Relaxed structures: I4/mmm MoSi2(101) on P6/mmm LaCu2(10-11)

7 cells of MoSi2(101) on 4 of LaCu2(10-11), with [10-1] along [1-10-1]; the film is strained by +1.4% and −4.4% in the plane and +0.9% along its normal. The learned potential PET-MAD placed the film on the substrate, for up to three pairs of terminations. DFT then relaxed up to 6 Å on each side of the interface, with the rest of the substrate held and the rest of the film rigid, and the same atoms of each slab alone.

The interface (40 Cu, 20 La, 28 Mo and 56 Si atoms), relaxed in r2SCAN+rVV10:
144
Lattice="6.425 5.3449 0 -4.2833 10.6897 0 0 0 38.4" pbc="T T F"
Cu 2.134 2.304 7.525
Cu -0.007 7.649 7.525
Cu 4.276 7.649 7.525
Cu 2.134 12.994 7.525
La -0.005 0.132 7.647
La -2.147 5.477 7.647
La 2.136 5.477 7.647
La -0.005 10.821 7.647
Cu -0.007 3.255 8.144
Cu -2.149 8.6 8.144
Cu 2.134 8.6 8.144
Cu -0.007 13.944 8.144
Cu 0.002 5.208 9.731
Cu 4.285 5.208 9.731
Cu -2.14 10.553 9.731
Cu 2.143 10.553 9.731
La 2.142 2.937 10.363
La 0 8.282 10.363
La 4.283 8.282 10.363
La 2.142 13.626 10.363
Cu 0.002 0.725 10.663
Cu -2.14 6.07 10.663
Cu 2.143 6.07 10.663
Cu 0.002 11.415 10.663
Cu 0 2.439 12.486
Cu -2.142 7.784 12.486
Cu 2.142 7.784 12.486
Cu 0 13.129 12.486
La 0 5.541 12.931
La 4.283 5.541 12.931
La -2.142 10.886 12.931
La 2.142 10.886 12.931
Cu 2.142 3.297 13.376
Cu 0 8.642 13.376
Cu 4.283 8.642 13.376
Cu 2.142 13.987 13.376
Cu -0.037 10.525 14.905
Cu 2.084 5.122 15.115
Cu 2.195 15.777 15.131
Cu 4.261 10.447 15.156
La -2.069 8.111 15.528
La -0.046 13.612 15.529
La -0.082 2.957 15.643
La 2.149 8.08 15.559
Cu 2.044 11.519 15.734
Cu 4.336 6.022 15.927
Cu -2.174 11.544 15.913
Cu -0.043 5.859 16.399
Cu 2.138 13.405 17.56
La -0.261 10.237 17.701
La 0.128 0.34 18.174
La 2.634 4.923 18.187
La 3.111 10.794 18.243
Cu 2.278 2.103 18.259
Cu -0.332 4.319 18.384
Cu 1.891 8.017 18.51
Cu -0.272 6.842 18.72
Cu 4.328 7.887 18.74
Cu -2.213 8.497 18.838
Cu 0.297 13.054 19.014
Si 0.657 2.942 20.022
Si 0.68 9.044 20.24
Si -1.548 11.365 20.209
Si 2.505 13.042 20.159
Si 4.919 4.395 20.291
Si -1.387 5.185 20.318
Si 2.772 6.85 20.347
Mo -1.266 7.553 21.143
Mo 0.855 11.363 21.146
Mo 3.031 2.955 21.198
Mo 0.918 5.264 21.172
Mo 5.168 6.757 21.154
Mo 3.07 9.09 21.211
Mo -3.373 9.823 21.234
Si 1.168 1.446 22.08
Si -0.911 3.68 22.14
Si 3.348 5.226 22.134
Si 1.167 7.548 22.141
Si -0.965 9.83 22.119
Si 3.298 11.394 22.078
Si 1.175 13.64 22.194
Si 1.499 3.717 23.111
Si 5.779 5.251 23.122
Si -0.64 6.005 23.099
Si 3.651 7.535 23.109
Si -2.782 8.297 23.122
Si 1.506 9.833 23.109
Si -0.653 12.115 23.106
Mo -0.345 2.195 24.134
Mo 3.93 3.723 24.149
Mo 1.798 6.017 24.13
Mo -0.352 8.305 24.125
Mo 3.941 9.838 24.125
Mo -2.488 10.6 24.134
Mo 1.796 12.119 24.134
Si 2.092 2.204 25.12
Si -0.046 4.498 25.118
Si 4.236 6.024 25.122
Si -2.189 6.783 25.116
Si 2.097 8.316 25.118
Si -0.049 10.604 25.117
Si 2.097 14.422 25.125
Si 0.275 0.674 26.114
Si 2.416 4.492 26.114
Si 0.275 6.782 26.114
Si 4.558 8.309 26.114
Si -1.867 9.073 26.114
Si 2.416 10.6 26.114
Si 0.275 12.891 26.114
Mo 0.58 2.969 27.093
Mo 4.863 4.496 27.093
Mo -1.562 5.26 27.093
Mo 2.721 6.787 27.093
Mo 0.58 9.078 27.093
Mo -1.562 11.368 27.093
Mo 2.721 12.895 27.093
Si 3.012 2.968 28.119
Si 0.87 5.258 28.119
Si 5.154 6.785 28.119
Si -1.271 7.549 28.119
Si 3.012 9.076 28.119
Si -3.413 9.84 28.119
Si 0.87 11.367 28.119
Si 1.176 1.429 29.103
Si -0.966 3.72 29.103
Si 3.318 5.247 29.103
Si 1.176 7.538 29.103
Si -0.965 9.829 29.103
Si 3.318 11.356 29.103
Si 1.176 13.646 29.103
Mo 1.453 3.713 30.016
Mo 5.737 5.24 30.016
Mo -0.688 6.003 30.016
Mo 3.595 7.531 30.016
Mo -2.83 8.294 30.016
Mo 1.453 9.821 30.016
Mo -0.688 12.112 30.016
Si -0.41 2.208 30.966
Si 3.873 3.735 30.966
Si 1.732 6.026 30.966
Si -0.41 8.316 30.966
Si 3.873 9.843 30.966
Si -2.552 10.607 30.966
Si 1.732 12.134 30.966

The strained slab of I4/mmm MoSi2(101) alone (28 Mo and 56 Si atoms), relaxed in r2SCAN+rVV10:
84
Lattice="6.425 5.3449 0 -4.2833 10.6897 0 0 0 24" pbc="T T F"
Si 0.628 2.965 6.64
Si 4.912 4.493 6.64
Si -1.513 5.256 6.64
Si 2.77 6.783 6.64
Si 0.628 9.074 6.64
Si -1.513 11.364 6.64
Si 2.77 12.892 6.64
Mo 3.027 2.972 7.576
Mo 0.886 5.263 7.576
Mo 5.169 6.79 7.576
Mo -1.256 7.553 7.576
Mo 3.027 9.081 7.576
Mo -3.398 9.844 7.576
Mo 0.886 11.371 7.576
Si 1.163 1.429 8.488
Si -0.979 3.72 8.488
Si 3.305 5.247 8.488
Si 1.163 7.537 8.488
Si -0.979 9.828 8.488
Si 3.305 11.355 8.488
Si 1.163 13.646 8.488
Si 1.482 3.718 9.483
Si 5.765 5.245 9.483
Si -0.66 6.008 9.483
Si 3.624 7.536 9.483
Si -2.801 8.299 9.483
Si 1.482 9.826 9.483
Si -0.66 12.117 9.483
Mo -0.359 2.203 10.515
Mo 3.924 3.73 10.515
Mo 1.783 6.02 10.515
Mo -0.359 8.311 10.515
Mo 3.924 9.838 10.515
Mo -2.501 10.602 10.515
Mo 1.783 12.129 10.515
Si 2.086 2.21 11.5
Si -0.056 4.501 11.5
Si 4.227 6.028 11.5
Si -2.198 6.791 11.5
Si 2.086 8.319 11.5
Si -0.056 10.609 11.5
Si 2.086 14.427 11.5
Si 0.263 0.678 12.493
Si 2.405 4.496 12.493
Si 0.263 6.787 12.493
Si 4.547 8.314 12.493
Si -1.878 9.077 12.493
Si 2.405 10.604 12.493
Si 0.263 12.895 12.493
Mo 0.568 2.974 13.472
Mo 4.851 4.501 13.472
Mo -1.574 5.264 13.472
Mo 2.71 6.791 13.472
Mo 0.568 9.082 13.472
Mo -1.574 11.373 13.472
Mo 2.71 12.9 13.472
Si 3 2.972 14.499
Si 0.859 5.263 14.499
Si 5.142 6.79 14.499
Si -1.283 7.553 14.499
Si 3 9.081 14.499
Si -3.425 9.844 14.499
Si 0.859 11.371 14.499
Si 1.165 1.434 15.482
Si -0.977 3.725 15.482
Si 3.306 5.252 15.482
Si 1.165 7.542 15.482
Si -0.977 9.833 15.482
Si 3.306 11.36 15.482
Si 1.165 13.651 15.482
Mo 1.442 3.717 16.396
Mo 5.725 5.244 16.396
Mo -0.7 6.008 16.396
Mo 3.583 7.535 16.396
Mo -2.842 8.299 16.396
Mo 1.442 9.826 16.396
Mo -0.7 12.116 16.396
Si -0.422 2.212 17.346
Si 3.862 3.739 17.346
Si 1.72 6.03 17.346
Si -0.422 8.321 17.346
Si 3.862 9.848 17.346
Si -2.563 10.611 17.346
Si 1.72 12.138 17.346
